Relaxed point defects in Ga4GeSb2Te (I-4)

Each is one defect in a periodic cell, named by the atoms that it adds and removes. Nearby atoms may have rearranged, and its site needn't be the most stable one. Unless it was free, the lattice is the bulk crystal's, which may come from another functional.

One Sb vacancy (Ga24Ge6Sb11Te6, charge -4, atomic moments summing to 0.5 μB), loosely relaxed in r2SCAN:
47
Lattice="3.0261 -9.0782 -6.04 3.0261 9.0782 -6.04 9.0782 -3.0261 6.04" pbc="T T T"
Te 6.032 -3.072 -9.153
Ga 4.375 -4.383 -7.479
Ga 7.585 -1.595 -7.501
Ga 4.301 1.65 -7.328
Ge 9.074 -3.04 -6.178
Sb 6.009 -6.031 -6.136
Sb 6.034 0.012 -6.11
Sb 5.927 5.835 -5.812
Ge 3.471 3.264 -5.625
Ga 7.561 -4.352 -4.753
Ga 4.468 -7.666 -4.699
Ga 4.438 -1.591 -4.691
Ga 10.441 -1.629 -4.704
Ga 7.445 1.779 -4.657
Ga 13.611 -4.41 -4.633
Ga 5.791 3.15 -3.427
Sb 6.037 -9.101 -3.094
Te 9.053 -6.017 -3.087
Sb 6.014 -2.996 -3.062
Te 9.071 0.071 -3.06
Te 3.012 -6.037 -3.031
Sb 12.054 -2.939 -3.034
Te 2.978 -0.011 -3.015
Sb 12.052 3.011 -2.95
Ga 4.748 1.694 -1.671
Ga 7.167 4.444 -1.712
Ga 10.739 -10.666 -1.457
Ga 7.415 -1.378 -1.461
Ga 7.418 -7.517 -1.441
Ga 10.663 -4.526 -1.407
Ga 4.639 -4.507 -1.335
Ga 1.46 -1.562 -1.3
Ga 10.834 1.357 -1.148
Ge 5.988 0.122 -0.139
Sb 9.027 3.097 -0.118
Sb 9.076 -9.093 -0.044
Ge 6.034 -6.075 -0.044
Ge 12.026 -6.023 -0.016
Sb 9.043 -2.953 -0.01
Ge 12.094 6.017 -0.022
Ga 4.542 -1.379 1.18
Ga 10.752 -1.276 1.281
Ga 7.512 1.425 1.288
Ga 10.584 -7.408 1.411
Ga 7.505 -4.672 1.373
Te 6.032 -3.001 2.958
Sb 9.076 0.038 2.955
